Relaxed crystal structures

Nb2Cu2Be15 (R-3m), relaxed in r2SCAN:
{"group": "R-3m", "cell": {"a": 7.465, "c": 10.901}, "sites": [["Nb", "6c", 0, 0, 0.3452], ["Cu", "6c", 0, 0, 0.1051], ["Be", "9d", 0.5, 0, 0.5], ["Be", "18f", 0.2952, 0, 0], ["Be", "18h", 0.1634, 0.8366, 0.489]]}

V2Be17 (R-3m), relaxed in r2SCAN:
{"group": "R-3m", "cell": {"a": 7.249, "c": 10.611}, "sites": [["V", "6c", 0, 0, 0.3361], ["Be", "6c", 0, 0, 0.0999], ["Be", "9d", 0.5, 0, 0.5], ["Be", "18f", 0.3015, 0, 0], ["Be", "18h", 0.1636, 0.8364, 0.4876]]}

Cr2Be17 (R-3m), relaxed in r2SCAN:
{"group": "R-3m", "cell": {"a": 7.247, "c": 10.629}, "sites": [["Cr", "6c", 0, 0, 0.3378], ["Be", "6c", 0, 0, 0.1013], ["Be", "9d", 0.5, 0, 0.5], ["Be", "18f", 0.3013, 0, 0], ["Be", "18h", 0.1642, 0.8358, 0.4876]]}

Cr2Be17 (R-3m), no spin, relaxed in r2SCAN:
{"group": "R-3m", "cell": {"a": 7.156, "c": 10.507}, "sites": [["Cr", "6c", 0, 0, 0.336], ["Be", "6c", 0, 0, 0.1019], ["Be", "9d", 0.5, 0, 0.5], ["Be", "18f", 0.3075, 0, 0], ["Be", "18h", 0.1623, 0.8377, 0.4874]]}

Mo2Be17 (R-3m), relaxed in r2SCAN:
{"group": "R-3m", "cell": {"a": 7.279, "c": 10.586}, "sites": [["Mo", "6c", 0, 0, 0.3387], ["Be", "6c", 0, 0, 0.1001], ["Be", "9d", 0.5, 0, 0.5], ["Be", "18f", 0.3003, 0, 0], ["Be", "18h", 0.1632, 0.8368, 0.4868]]}

Tc2Be17 (R-3m), relaxed in r2SCAN:
{"group": "R-3m", "cell": {"a": 7.219, "c": 10.532}, "sites": [["Tc", "6c", 0, 0, 0.3372], ["Be", "6c", 0, 0, 0.1018], ["Be", "9d", 0.5, 0, 0.5], ["Be", "18f", 0.3037, 0, 0], ["Be", "18h", 0.1628, 0.8372, 0.4857]]}

Ru2Be17 (R-3m), relaxed in r2SCAN:
{"group": "R-3m", "cell": {"a": 7.191, "c": 10.512}, "sites": [["Ru", "6c", 0, 0, 0.3396], ["Be", "6c", 0, 0, 0.1038], ["Be", "9d", 0.5, 0, 0.5], ["Be", "18f", 0.3039, 0, 0], ["Be", "18h", 0.1632, 0.8368, 0.4853]]}

Os2Be17 (R-3m), relaxed in r2SCAN:
{"group": "R-3m", "cell": {"a": 7.19, "c": 10.491}, "sites": [["Os", "6c", 0, 0, 0.3402], ["Be", "6c", 0, 0, 0.1042], ["Be", "9d", 0.5, 0, 0.5], ["Be", "18f", 0.3047, 0, 0], ["Be", "18h", 0.163, 0.837, 0.4852]]}

Ni2Be17 (R-3m), relaxed in r2SCAN:
{"group": "R-3m", "cell": {"a": 7.082, "c": 10.811}, "sites": [["Ni", "6c", 0, 0, 0.313], ["Be", "6c", 0, 0, 0.0976], ["Be", "9d", 0.5, 0, 0.5], ["Be", "18f", 0.314, 0, 0], ["Be", "18h", 0.1659, 0.8341, 0.4902]]}

Ru2Be17 (P-6m2), relaxed in r2SCAN:
{"group": "P-6m2", "cell": {"a": 4.158, "c": 10.898}, "sites": [["Ru", "2h", "1/3", "2/3", 0.1953], ["Be", "3j", 0.4959, 0.5041, 0], ["Be", "6n", 0.8342, 0.1658, 0.3175], ["Be", "2g", 0, 0, 0.1285], ["Be", "2i", "2/3", "1/3", 0.1568], ["Be", "2h", "1/3", "2/3", 0.4032], ["Be", "1b", 0, 0, 0.5], ["Be", "1f", "2/3", "1/3", 0.5]]}

Ru2Be17 (R-3m), relaxed in r2SCAN:
{"group": "R-3m", "cell": {"a": 4.171, "c": 32.502}, "sites": [["Ru", "6c", 0, 0, 0.3974], ["Be", "9e", 0.5, 0, 0], ["Be", "18h", 0.8341, 0.1659, 0.1061], ["Be", "6c", 0, 0, 0.0434], ["Be", "6c", 0, 0, 0.28], ["Be", "6c", 0, 0, 0.4675], ["Be", "6c", 0, 0, 0.1662]]}
